Relaxed structures: amorphous SiO2/HfO2 with an oxide layer of 50% Gd and 50% Po

Each slab has the added oxide between SiO2 below and HfO2 above. Learned potentials melted, quenched and relaxed it. DFT then relaxed only its middle, for up to 12 steps.

A slab (Gd4Hf24O110Po4Si24), relaxed in r2SCAN:
166
Lattice="10.5 0 0 0 10.5 0 0 0 29" pbc="T T F"
O 3.696 0.195 5.036
O 1.957 2.213 5.074
O 0.95 10.071 5.123
O 6.264 9.827 5.236
O 7.103 7.134 5.409
O 8.821 9.131 5.419
Si 2.177 0.62 5.496
O 6.562 4.452 5.504
O 9.173 5.46 5.5
O 1.336 4.87 5.59
O 3.919 3.954 5.848
O 0.394 7.495 5.751
Si 5.102 0.3 5.892
Si 2.313 3.588 5.94
Si 7.601 5.665 5.946
Si 7.304 8.705 5.864
Si 10.387 9.056 5.907
O 5.554 1.892 6.012
Si 0.138 5.901 6.101
Si 5.445 3.518 6.306
O 2.238 0.575 7.104
O 10.259 9.547 7.449
O 4.855 10.169 7.377
O 2.057 3.175 7.487
O 6.982 8.707 7.478
O 7.612 5.646 7.569
O 0.058 5.784 7.715
O 5.776 3.847 7.896
Si 1.889 1.726 8.172
Si 5.565 8.991 8.242
O 4.657 7.613 8.282
O 0.335 1.472 8.568
Si 6.919 4.729 8.7
O 2.02 7.17 8.725
Si 10.296 10.442 8.778
Si 0.739 6.218 9.076
Si 3.506 7.051 9.318
O 8.008 3.745 9.387
O 8.818 10.483 9.405
O 2.813 1.749 9.49
O 3.743 5.473 9.56
O 1.149 4.816 9.749
O 5.729 9.496 9.789
O 0.864 9.748 9.805
O 6.209 5.418 9.973
O 10.236 6.957 10.106
Si 4.818 4.886 10.616
O 4.572 3.3 10.803
Si 3.196 2.4 10.915
Si 8.336 3.231 10.898
O 3.52 7.723 10.853
Si 8.601 0.294 10.977
O 7.811 1.687 11.057
O 9.96 3.238 11.056
Si 0.751 4.189 11.177
Si 6.091 9.419 11.362
O 2.038 3.317 11.593
O 7.705 9.558 11.563
Si 10.18 6.838 11.741
O 9.963 0.381 11.828
O 3.419 1.204 11.944
Po 1.243 9.913 11.865
O 5.801 7.93 12.017
O 7.69 4.062 12.095
O 4.603 5.61 12.058
O 0.484 5.454 12.168
Si 4.331 7.202 12.202
O 8.713 6.79 12.302
O 0.499 8.109 12.386
O 5.465 10.39 12.45
Po 4.92 1.58 13.53
O 3.642 7.519 13.619
Gd 7.662 7.967 13.722
O 0.858 10.498 13.952
Po 8.561 3.889 14.111
O 7.48 2.238 14.193
O 10.421 3.078 14.222
O 3.136 1.528 14.544
O 8.657 9.714 14.485
O 5.84 7.618 15.012
Si 10.177 9.973 14.97
O 5.473 0.39 15.129
Hf 1.236 1.906 15.246
Si 4.209 7.512 15.214
O 8.577 6.681 15.317
O 9.994 0.848 15.846
O 0.252 8.7 15.805
Gd 7.586 0.828 15.947
O 4.173 5.968 15.888
O 4.87 2.818 16.104
O 3.445 8.643 16.06
O 8.09 4.079 16.322
Po 0.074 6.304 16.343
O 1.964 3.386 16.372
Gd 6.718 6.025 16.408
O 2.077 0.518 16.635
Hf 4.074 1.047 16.597
Hf 3.974 4.295 17.063
Hf 1.697 9.132 17.32
O 1.713 7.109 17.402
O 10.406 4.691 17.738
O 7.429 9.955 17.664
O 7.135 2.019 17.835
O 9.647 7.031 17.939
O 6.972 7.298 18.089
O 4.923 0.233 18.207
O 10.193 2.123 18.191
O 3.276 2.238 18.249
Hf 8.591 3.345 18.167
O 5.593 4.992 18.155
Hf 1.435 3.278 18.541
O 2.805 4.823 18.541
O 10.41 9.668 18.462
Hf 8.523 8.622 18.608
O 2.73 9.381 19.005
Hf 6.717 0.759 19.36
O 8.225 4.784 19.443
Gd 3.003 6.858 19.393
Hf 3.361 0.727 19.645
Hf 10.011 0.721 19.708
Hf 10.124 5.83 19.73
Hf 6.593 6.09 19.651
O 1.441 1.574 20.02
O 8.382 2.01 20.046
O 8.298 10.017 20.017
O 0.732 4.254 20.058
O 5.033 1.649 20.239
O 1.065 7.152 20.201
O 5.01 7.16 20.189
O 8.379 7.216 20.189
O 3.103 0.667 21.806
O 6.608 0.667 21.806
O 10.106 0.666 21.807
O 3.111 5.918 21.806
O 6.612 5.917 21.803
O 10.108 5.916 21.805
O 3.111 3.194 22.006
O 6.613 3.196 22.003
O 10.111 3.195 22.004
O 3.11 8.446 22
O 6.609 8.445 21.998
O 10.111 8.444 22
Hf 1.36 2.083 22.292
Hf 4.863 2.084 22.29
Hf 8.361 2.082 22.292
Hf 1.36 7.334 22.288
Hf 4.859 7.333 22.286
Hf 8.36 7.333 22.285
Hf 3.112 4.669 23.392
Hf 6.613 4.672 23.39
Hf 10.111 4.669 23.392
Hf 3.109 9.92 23.391
Hf 6.609 9.917 23.39
Hf 10.108 9.919 23.39
O 1.357 0.714 23.765
O 4.857 0.715 23.762
O 8.358 0.716 23.767
O 1.36 3.522 23.82
O 4.864 3.525 23.817
O 8.361 3.526 23.817
O 1.361 5.964 23.761
O 4.863 5.965 23.76
O 8.36 5.968 23.763
O 1.359 8.774 23.813
O 4.86 8.773 23.814
O 8.357 8.774 23.81

A slab (Gd4Hf24O110Po4Si24), relaxed in r2SCAN:
166
Lattice="10.5 0 0 0 10.5 0 0 0 30" pbc="T T F"
O 8.274 3.358 5.474
O 6.327 1.685 5.556
O 5.627 4.313 5.79
O 10.084 5.055 5.884
O 4.597 10.316 5.916
O 1.891 0.118 6.015
Si 6.782 3.162 6.046
O 0.167 2.249 6.189
Si 9.652 3.538 6.33
O 1.067 7.062 6.337
O 9.786 10.264 6.316
O 9.02 7.674 6.356
O 7.184 9.766 6.418
Si 5.993 0.391 6.484
O 3.303 5.57 6.631
O 3.271 8.268 6.556
Si 3.222 9.884 6.636
Si 0.534 0.724 6.718
Si 10.114 6.482 6.694
Si 8.67 9.215 6.846
Si 2.508 6.942 7.048
Si 4.653 4.762 7.055
O 6.888 3.154 7.675
O 4.352 3.371 7.892
O 9.363 3.619 7.914
O 5.704 0.952 8.008
O 5.41 5.811 8.021
O 3.261 10.345 8.188
O 0.81 0.624 8.348
O 9.987 6.098 8.286
Si 5.638 2.513 8.481
O 8.748 9.251 8.468
O 2.224 7.022 8.64
Si 9.175 4.836 8.952
O 6.569 7.898 8.966
Si 2.168 0.381 9.238
O 7.698 5.417 9.216
Si 6.348 6.304 9.221
O 2.795 4.581 9.729
Si 7.762 8.8 9.676
O 2.686 1.857 9.819
O 5.91 2.756 10.004
Si 2.217 6.099 9.971
O 9.628 4.146 10.333
O 1.941 9.951 10.517
O 7.097 10.044 10.489
Si 2.747 3.23 10.668
O 5.676 6.271 10.743
O 0.843 5.912 10.796
O 8.596 7.94 10.798
O 3.146 6.92 10.956
O 4.88 8.854 11.012
Si 4.602 7.326 11.433
Si 0.211 4.563 11.459
Si 5.556 2.536 11.553
O 1.418 3.452 11.596
Si 5.91 9.966 11.628
O 4.058 3.249 11.69
O 5.283 0.96 11.796
O 0.478 8.374 11.959
Si 1.488 9.649 12.059
Si 9.39 8.27 12.206
O 6.822 3.101 12.385
O 0.836 0.436 12.767
O 8.915 9.692 12.819
O 9.967 4.723 12.854
O 2.767 9.166 12.946
O 4.463 7.105 13.047
O 6.266 9.448 13.081
Po 7.406 5.059 13.197
Po 9.458 1.368 13.3
O 8.937 7.29 13.428
Si 3.306 7.953 13.896
O 5.758 4.583 14.212
Po 3.54 4.587 14.301
O 2.088 6.997 14.402
O 7.991 0.724 14.525
Hf 7.669 9.08 14.492
O 0.004 2.199 14.754
O 3.556 2.643 14.807
Gd 0.041 5.826 14.844
O 8.297 4.759 14.935
O 6.622 7.456 15.09
O 4.021 8.626 15.18
Po 5.2 1.046 15.327
O 1.839 4.504 15.736
O 4.336 5.236 15.988
O 9.04 8.98 16.02
Gd 1.674 2.087 16.128
O 6.276 9.896 16.069
O 3.482 0.567 16.383
O 6.134 2.421 16.485
Gd 6.533 4.807 16.541
Hf 5.517 8.084 16.654
Gd 2.362 9.103 16.706
O 0.622 10.499 16.68
O 10.058 6.494 16.798
Si 9.57 10.124 17.041
O 8.686 0.94 17.208
O 3.725 7.169 17.325
Hf 3.068 4.909 17.618
O 6.962 6.897 17.576
O 2.103 3.133 18.143
Hf 8.865 7.264 18.074
Hf 7.377 1.995 18.197
O 7.933 3.905 18.203
O 4.884 4.376 18.299
O 4.955 9.055 18.523
O 9.308 9.295 18.496
O 2.002 8.766 18.769
O 5.819 1.285 19.135
O 2.541 5.838 19.215
Hf 3.637 7.5 19.337
O 9.062 6.067 19.565
O 0.568 0.995 19.873
O 8.496 1.777 19.857
Hf 1.894 2.587 20.074
Hf 8.831 4.213 20.111
O 5.17 6.554 20.095
Hf 5.199 10.286 20.148
O 3.188 0.944 20.166
Hf 5.168 4.655 20.29
Hf 1.759 9.974 20.335
Hf 8.983 10.409 20.351
O 7.115 9.592 20.593
O 0.149 3.575 20.7
O 3.524 3.616 20.802
O 6.964 3.892 20.785
O 3.593 8.936 20.829
O 10.484 9.114 20.869
O 1.802 5 22.431
O 5.304 5.004 22.433
O 8.795 5.004 22.433
O 1.802 10.248 22.426
O 5.303 10.252 22.428
O 8.794 10.253 22.428
O 1.806 2.473 22.622
O 5.307 2.475 22.628
O 8.805 2.477 22.625
O 1.805 7.722 22.624
O 5.305 7.725 22.628
O 8.804 7.725 22.626
Hf 0.056 3.588 22.914
Hf 3.556 3.589 22.913
Hf 7.055 3.593 22.916
Hf 0.055 8.837 22.91
Hf 3.557 8.838 22.911
Hf 7.054 8.842 22.914
Hf 1.805 1.001 24.009
Hf 5.306 1.002 24.013
Hf 8.804 1.004 24.012
Hf 1.805 6.252 24.014
Hf 5.306 6.253 24.017
Hf 8.804 6.254 24.017
O 0.057 2.149 24.439
O 3.555 2.148 24.439
O 7.056 2.15 24.44
O 0.054 4.958 24.385
O 3.555 4.958 24.387
O 7.053 4.96 24.395
O 0.056 7.4 24.439
O 3.554 7.4 24.441
O 7.056 7.402 24.442
O 0.053 10.207 24.379
O 3.554 10.207 24.382
O 7.053 10.209 24.389

A slab (Gd4Hf24O110Po4Si24), relaxed in r2SCAN:
166
Lattice="10.5 0 0 0 10.5 0 0 0 30" pbc="T T F"
O 10.432 10.447 5.323
O 2.629 0.649 5.424
O 0.204 5.222 5.421
O 7.85 9.579 5.447
O 2.8 4.302 5.541
O 0.784 2.546 5.602
O 8.093 5.905 5.612
O 5.471 4.987 5.653
O 6.049 7.687 5.806
O 9.876 7.841 5.775
O 5.212 10.276 5.82
Si 1.084 0.961 5.905
Si 1.238 4.073 6.002
Si 9.383 9.387 6.016
O 4.524 2.376 6.136
Si 6.55 6.152 6.119
Si 9.622 6.257 6.122
Si 4.257 4.004 6.236
Si 6.425 9.243 6.204
Si 4.026 0.804 6.293
O 1.032 0.646 7.492
O 1.184 4.244 7.614
O 9.28 9.691 7.622
O 6.723 6.075 7.714
O 9.85 6.064 7.74
O 3.598 0.367 7.826
O 4.113 4.438 7.793
O 6.734 9.429 7.806
Si 2.177 0.593 8.615
Si 0.467 5.274 8.634
Si 8.024 10.09 8.57
O 7.815 1.216 8.66
O 5.628 2.714 8.94
Si 4.736 4.009 9.228
Si 6.548 6.471 9.254
O 1.678 6.114 9.365
O 1.955 9.706 9.395
O 7.984 3.651 9.508
O 2.142 1.854 9.591
Si 7.073 2.322 9.563
O 5.514 7.645 9.717
O 5.754 5.133 9.85
O 10.217 4.781 9.95
O 7.969 6.835 9.932
O 10.234 8.272 9.856
O 8.048 9.49 10.066
O 3.777 3.588 10.497
Si 0.951 9.132 10.493
Si 8.781 8.112 10.592
Si 9.092 3.909 10.674
Si 2.964 2.212 10.941
Si 2.05 6.411 10.916
O 3.656 6.353 11.048
O 9.782 2.534 11.078
O 6.85 2.027 11.152
Si 4.841 7.449 11.197
O 3.954 0.978 11.298
O 1.76 7.978 11.305
O 0.573 10.275 11.548
O 4.282 8.831 11.78
O 8.383 4.601 11.98
O 1.985 2.485 12.188
O 1.353 5.633 12.159
O 5.926 6.728 12.198
O 9.007 7.999 12.165
Si 4.42 10.335 12.378
Hf 10.474 1.406 12.513
Po 6.013 4.664 12.45
O 6.034 10.487 12.496
Si 7.045 1.263 12.597
O 8.562 0.769 12.814
O 4.336 4.829 13.62
Po 0.544 7.553 13.557
O 3.534 10.47 13.724
O 6.535 2.248 13.808
Gd 2.184 4.113 13.834
O 10.497 3.122 13.961
Gd 9.051 4.856 14.151
O 6.839 5.094 14.225
O 0.518 0.614 14.314
Po 7.876 8.779 14.462
O 9.345 7.041 14.575
O 1.266 6.019 14.733
O 1.518 8.569 15.139
O 6.293 10.141 15.078
O 6.422 7.577 15.248
Hf 2.219 0.037 15.271
Hf 5.225 5.78 15.413
O 8.522 1.202 15.578
O 2.264 2.325 15.558
Hf 10.233 1.999 15.746
O 3.983 7.311 15.85
Hf 6.626 1.531 15.882
O 3.349 4.675 15.939
O 8.922 3.862 16.02
O 8.849 9.046 16.199
Hf 5.194 8.98 16.406
Hf 2.113 6.835 16.519
O 4.742 2.401 16.56
Si 3.297 3.153 16.582
O 3.512 9.938 16.631
O 0.746 0.446 16.895
O 5.842 5.42 17.169
O 6.202 0.162 17.435
O 0.975 5.448 17.372
O 7.215 2.625 17.592
Si 8.588 3.489 17.582
Hf 10.079 9.338 17.73
O 9.956 2.581 17.754
O 1.406 8.278 17.754
O 2.71 3.17 18.105
O 5.696 8.22 18.156
O 3.284 6.26 18.544
O 8.875 0.076 18.604
O 8.569 4.772 18.573
O 8.769 8.004 18.716
Hf 7.193 9.54 18.794
Gd 1.135 1.641 18.933
Gd 5.126 1.888 18.936
Hf 5.246 5.774 19.019
Hf 1.674 5.138 19.111
O 3.236 0.533 19.179
O 5.243 3.948 19.482
Po 2.72 9.11 19.468
Hf 8.797 6.29 19.725
O 0.83 10.033 19.767
O 0.461 6.579 19.852
O 6.238 0.18 20.048
O 0.796 3.543 19.959
O 6.787 6.676 20.142
O 4.23 8.876 21.274
O 4.312 5.692 21.42
O 9.53 5.388 21.47
O 9.708 8.523 21.635
O 9.79 1.535 21.656
O 4.498 1.689 21.707
O 1.764 5.193 21.709
O 1.687 8.655 21.65
O 1.704 1.537 21.796
Hf 0.864 3.401 21.937
Hf 5.69 10.35 21.943
O 6.959 4.893 21.999
Hf 0.657 6.855 21.956
Hf 0.575 10.351 22.02
Hf 5.9 6.72 22.127
O 6.935 8.745 22.17
O 7.01 1.261 22.595
Hf 5.811 3.198 23.085
Hf 3.174 8.628 23.064
Hf 8.538 5.079 23.183
Hf 3.293 5.329 23.218
Hf 8.596 8.42 23.221
Hf 3.226 1.442 23.317
Hf 8.771 1.741 23.316
O 2.45 3.405 23.387
O 10.034 3.404 23.463
O 9.844 6.831 23.525
O 4.522 7.157 23.501
O 4.469 10.165 23.513
O 7.404 6.771 23.644
O 2.03 6.946 23.554
O 1.919 10.288 23.626
O 9.442 10.316 23.669
O 7.621 3.351 24.025
O 4.982 4.684 24.005
O 4.751 2.132 24.325

A slab (Gd4Hf24O110Po4Si24), relaxed in r2SCAN:
166
Lattice="10.5 0 0 0 10.5 0 0 0 29" pbc="T T F"
O 8.019 7.15 5.015
O 6.321 9.27 5.12
O 5.318 6.712 5.266
O 4.869 4.063 5.407
O 8.17 0.663 5.47
O 5.598 1.404 5.642
Si 6.573 7.713 5.593
O 0.346 6.641 5.662
O 3.066 2.214 5.82
Si 6.651 0.181 5.907
O 2.818 5.676 5.913
Si 4.449 5.534 6.007
O 0.367 1.914 6.058
Si 4.62 2.615 6.14
Si 9.285 6.987 6.053
O 8.524 3.012 6.239
Si 9.27 1.555 6.335
O 1.88 10.378 6.385
Si 1.857 1.486 6.617
Si 1.638 6.504 6.664
O 9.398 8.479 6.705
O 8.886 5.684 6.936
O 2.342 7.92 6.984
O 6.735 7.722 7.212
Si 8.494 4.187 7.352
O 6.513 10.289 7.505
O 4.791 5.529 7.602
Si 1.972 9.331 7.618
O 9.37 0.597 7.658
O 4.869 2.918 7.741
Si 9.541 9.507 7.962
O 7.057 4.287 8.052
O 1.124 5.967 8.13
O 2.27 1.735 8.205
Si 6.81 8.898 8.322
O 9.59 3.572 8.38
Si 5.484 4.293 8.397
O 0.569 9.319 8.455
O 3.149 9.835 8.61
O 8.35 9.005 8.909
Si 2.854 0.797 9.383
O 2.702 3.982 9.51
Si 1.724 5.267 9.469
O 6.026 8.847 9.754
Si 9.613 3.877 9.984
O 5.202 4.163 9.971
O 4.022 1.701 10.07
O 2.58 6.497 10.055
O 0.437 4.73 10.307
Si 3.881 3.31 10.438
O 1.737 0.645 10.569
O 8.3 4.655 10.649
O 9.408 2.606 11.03
O 2.44 8.829 11.335
Si 6.324 9.143 11.352
Si 2.285 7.227 11.453
O 7.845 9.599 11.692
Si 1.468 10.054 11.728
Si 8.155 3.469 11.825
O 10.406 9.727 11.87
O 3.697 3.396 12.034
O 0.853 6.827 11.964
O 6.828 2.679 12.096
O 5.3 10.181 12.075
O 6.019 7.745 12.205
O 3.489 6.742 12.424
Si 9.057 9.606 12.778
O 1.983 0.063 13.178
Gd 5.263 1.699 13.182
O 8.84 4.021 13.207
Gd 10.052 6.035 13.396
Po 4.594 8.271 13.538
O 9.019 8.153 13.586
Gd 3.207 4.887 13.726
O 9.008 0.351 13.839
Po 0.024 2.326 13.763
O 0.97 4.125 13.988
O 4.743 3.388 14.598
O 1.567 6.447 14.706
O 4.462 6.59 14.745
Si 2.266 0.239 14.79
O 3.899 0.348 14.857
O 6.264 8.864 14.919
O 6.563 1.146 15.092
O 1.496 1.633 15.097
O 7.063 6.214 15.06
O 9.412 2.539 15.414
Hf 7.964 7.974 15.383
O 9.641 5.635 15.608
O 1.767 9.501 15.699
Hf 8.305 0.85 15.98
Gd 7.881 4.357 15.956
Hf 1.074 5.242 16.047
O 2.905 4.257 16.087
O 9.108 9.478 16.139
Si 4.39 3.556 16.191
Hf 5.267 0.103 16.443
Hf 5.449 6.726 16.459
O 5.469 4.667 16.741
O 4.676 8.666 16.849
O 4.578 2.152 17.014
O 7.227 7.42 17.252
O 7.06 0.039 17.432
O 7.936 2.494 17.427
Po 0.672 9.01 17.434
O 0.96 6.205 17.731
O 0.469 0.488 17.779
O 7.925 5.087 18.174
O 4.344 6.667 18.179
O 4.367 0.091 18.28
O 2.245 8.835 18.688
Hf 4.221 8.65 18.819
O 0.233 3.468 18.901
O 3.244 3.594 18.925
O 8.9 8.703 19.057
Hf 4.338 1.903 19.187
Hf 7.744 7.025 19.178
Po 7.744 3.377 19.282
O 5.722 3.525 19.333
Hf 0.65 1.612 19.375
Hf 7.593 10.154 19.423
Hf 4.335 5.13 19.497
Hf 0.751 5.307 19.47
O 6.242 8.675 19.491
O 9.319 1.042 19.941
O 6.15 1.096 19.964
O 2.525 1.234 19.956
O 2.545 6.032 20.036
O 6.111 6.101 20.026
O 9.534 6.174 19.969
O 0.764 4.84 21.595
O 4.26 4.841 21.598
O 7.769 4.844 21.597
O 0.759 10.091 21.59
O 4.269 10.092 21.591
O 7.764 10.094 21.59
O 0.768 2.119 21.778
O 4.263 2.12 21.783
O 7.765 2.119 21.784
O 0.765 7.365 21.788
O 4.264 7.368 21.785
O 7.762 7.368 21.786
Hf 2.514 1.002 22.069
Hf 6.014 1.002 22.072
Hf 9.516 1 22.07
Hf 2.514 6.249 22.08
Hf 9.514 6.249 22.08
Hf 6.013 6.252 22.077
Hf 0.767 3.584 23.176
Hf 4.263 3.585 23.178
Hf 7.767 3.585 23.177
Hf 0.764 8.835 23.175
Hf 4.265 8.836 23.174
Hf 7.764 8.839 23.175
O 6.014 4.878 23.548
O 2.512 10.126 23.537
O 6.016 10.131 23.546
O 9.513 10.129 23.545
O 2.514 2.432 23.603
O 6.014 2.438 23.599
O 9.518 2.435 23.597
O 2.51 4.875 23.554
O 9.519 4.878 23.554
O 2.516 7.685 23.606
O 6.013 7.689 23.603
O 9.512 7.688 23.603

A slab (Gd4Hf24O110Po4Si24), relaxed in r2SCAN:
166
Lattice="10.5 0 0 0 10.5 0 0 0 30" pbc="T T F"
O 5.676 0.878 5.398
O 5.989 3.707 5.53
O 4.788 8.552 5.614
O 7.83 5.786 5.806
O 5.156 6.067 6.161
Si 5.198 10.013 6.217
Si 5.959 2.256 6.28
Si 6.423 5.077 6.306
O -0.001 6.681 6.253
O 2.629 6.923 6.293
Si 4.192 7.309 6.52
O 2.158 2.069 6.675
O 1.403 4.589 6.67
Si 8.938 6.659 6.66
O 8.448 8.192 6.654
O 8.978 0.225 6.888
O 7.445 2.252 6.904
O 3.774 10.405 6.886
Si 1.363 6.176 6.993
O 10.113 2.678 7.196
O 6.44 9.789 7.238
O 4.737 2.256 7.38
Si 1.163 3.161 7.356
Si 8.029 9.513 7.446
Si 3.377 1.341 7.47
Si 8.837 1.728 7.501
O 6.666 4.734 7.9
O 4.245 7.67 8.118
O 8.926 6.031 8.171
O 1.363 6.406 8.621
O 6.693 7.176 8.741
O 1.645 3.34 8.912
Si 7.486 5.762 8.855
O 2.813 1.052 8.968
O 8.643 1.626 9.108
O 8.263 9.516 9.057
Si 5.213 7.354 9.358
O 0.321 0.647 9.518
Si 1.523 1.764 9.688
Si 9.196 0.256 9.793
O 4.111 6.153 9.869
Si 2.423 6.366 9.921
O 7.655 5.36 10.367
O 5.367 8.444 10.515
O 1.863 5.13 10.819
O 2.223 7.709 10.829
O 6.583 3.12 10.972
Po 4.681 2.589 11.081
O 1.831 1.967 11.252
O 9.043 0.04 11.373
Si 7.495 4.341 11.637
O 3.978 4.182 12.01
Si 5.443 8.806 12.107
O 8.845 3.929 12.312
Si 2.493 4.804 12.284
O 6.052 10.276 12.257
Si 2.537 7.795 12.453
O 6.499 5.082 12.699
O 3.927 8.616 12.688
O 4.815 1.811 12.848
Si 1.334 2.137 12.846
Si 9.044 0.652 12.895
O 6.369 7.717 12.895
O 10.269 1.731 13.022
O 2.679 6.24 13.008
O 1.588 3.728 13.085
O 7.65 1.409 13.228
O 1.38 8.51 13.264
Si 6.068 0.985 13.593
O 2.259 1.187 13.708
Si 6.658 6.323 13.725
Gd 9.873 7.952 13.931
O 9.209 10.019 14.02
O 8.189 6.433 14.255
Po 8.505 3.549 14.718
O 5.529 10.368 14.671
O 6.051 2.272 14.852
O 5.642 6.139 14.979
Po 2.907 10.414 15.214
O 10.119 4.515 15.299
Po 6.214 8.719 15.81
O 10.041 8.079 15.975
O 1.277 0.186 16.206
O 3.803 1.435 16.167
O 8.705 2.1 16.217
Si 5.183 2.304 16.217
Gd 9.65 0.04 16.491
O 7.569 4.397 16.508
O 4.584 3.798 16.687
Gd 9.316 6.07 16.71
O 4.448 8.799 16.78
O 7.554 9.805 16.818
Hf 5.866 5.46 16.909
O 7.284 7.024 17.015
O 6.049 1.959 17.555
Hf 7.94 2.859 18.113
O 5.177 6.563 18.393
O 9.772 1.828 18.483
O 9.474 4.378 18.568
O 9.769 9.723 18.648
O 2.464 1.998 18.72
O 6.207 4.265 18.71
O 9.751 7.055 18.668
O 2.396 7.171 18.678
O 2.444 4.441 18.756
Gd 7.87 8.468 18.755
O 2.47 9.649 18.819
Hf 4.14 3.243 18.852
O 5.875 9.426 18.938
Hf 4.128 8.348 18.987
Hf 0.788 3.118 19.115
Hf 0.813 8.325 19.216
O 7.626 1.593 19.726
O 4.493 1.665 20.064
Hf 2.565 0.567 20.213
Hf 9.525 0.571 20.193
Hf 5.996 5.672 20.24
Hf 2.511 5.849 20.248
O 7.621 6.841 20.191
Hf 6.046 0.372 20.267
Hf 9.383 5.683 20.251
O 0.748 1.7 20.538
O 4.251 4.367 20.591
O 0.764 6.926 20.637
O 4.225 6.98 20.559
O 0.672 4.4 20.672
O 0.732 9.7 20.727
O 4.177 9.715 20.729
O 7.865 9.772 20.713
O 7.789 4.439 20.773
O 2.501 0.338 22.35
O 2.502 5.588 22.349
O 5.999 5.591 22.349
O 9.493 5.592 22.349
O 6 0.342 22.35
O 9.493 0.343 22.351
O 2.505 3.062 22.541
O 6.006 3.064 22.547
O 9.505 3.066 22.547
O 2.506 8.312 22.542
O 6.006 8.315 22.547
O 9.504 8.317 22.547
Hf 0.755 4.178 22.833
Hf 4.255 4.179 22.833
Hf 7.754 4.182 22.836
Hf 0.756 9.428 22.834
Hf 4.256 9.429 22.835
Hf 7.754 9.432 22.838
Hf 2.505 1.593 23.933
Hf 6.005 1.594 23.936
Hf 9.504 1.596 23.936
Hf 2.506 6.842 23.932
Hf 6.005 6.842 23.935
Hf 9.504 6.845 23.935
O 0.752 0.299 24.303
O 4.256 0.299 24.306
O 7.75 0.303 24.311
O 0.752 5.549 24.301
O 4.255 5.548 24.305
O 7.75 5.552 24.308
O 0.758 2.74 24.36
O 4.253 2.741 24.36
O 7.756 2.744 24.362
O 0.758 7.99 24.359
O 4.255 7.99 24.361
O 7.756 7.993 24.362
